Relaxed crystal structures

KZrS2 (R-3m), relaxed in r2SCAN+rVV10:
{"group": "R-3m", "cell": {"a": 3.726, "c": 22.133}, "sites": [["K", "3a", 0, 0, 0], ["Zr", "3b", 0, 0, 0.5], ["S", "6c", 0, 0, 0.2344]]}

LiZrS2 (R-3m), relaxed in r2SCAN+rVV10:
{"group": "R-3m", "cell": {"a": 3.597, "c": 18.69}, "sites": [["Li", "3a", 0, 0, 0], ["Zr", "3b", 0, 0, 0.5], ["S", "6c", 0, 0, 0.2505]]}

ZrSCl (Pmmn), relaxed in r2SCAN+rVV10:
{"group": "Pmmn", "origin": 2, "cell": {"a": 3.64, "b": 5.058, "c": 7.282}, "sites": [["Zr", "2a", 0.25, 0.25, 0.1124], ["S", "2b", 0.25, 0.75, 0.1401], ["Cl", "2b", 0.25, 0.75, 0.6367]]}

ZrSF (Pmmn), relaxed in r2SCAN+rVV10:
{"group": "Pmmn", "origin": 2, "cell": {"a": 3.544, "b": 5.015, "c": 6.337}, "sites": [["Zr", "2a", 0.25, 0.25, 0.1278], ["S", "2b", 0.25, 0.75, 0.1775], ["F", "2b", 0.25, 0.75, 0.6855]]}

ZrSBr (Pmmn), relaxed in r2SCAN+rVV10:
{"group": "Pmmn", "origin": 2, "cell": {"a": 3.721, "b": 5.064, "c": 7.713}, "sites": [["Zr", "2a", 0.25, 0.25, 0.1035], ["S", "2b", 0.25, 0.75, 0.1291], ["Br", "2b", 0.25, 0.75, 0.6377]]}

ZrSCl (Pmmn), relaxed in PBEsol:
{"group": "Pmmn", "origin": 2, "cell": {"a": 3.578, "b": 5.023, "c": 7.599}, "sites": [["Zr", "2a", 0.25, 0.25, 0.1068], ["S", "2b", 0.25, 0.75, 0.1361], ["Cl", "2b", 0.25, 0.75, 0.6523]]}

ZrSCl (Cmcm), relaxed in r2SCAN+rVV10:
{"group": "Cmcm", "cell": {"a": 3.634, "b": 15.178, "c": 5.069}, "sites": [["Zr", "4c", 0, 0.3037, 0.25], ["S", "4c", 0, 0.6822, 0.25], ["Cl", "4c", 0, 0.9236, 0.25]]}
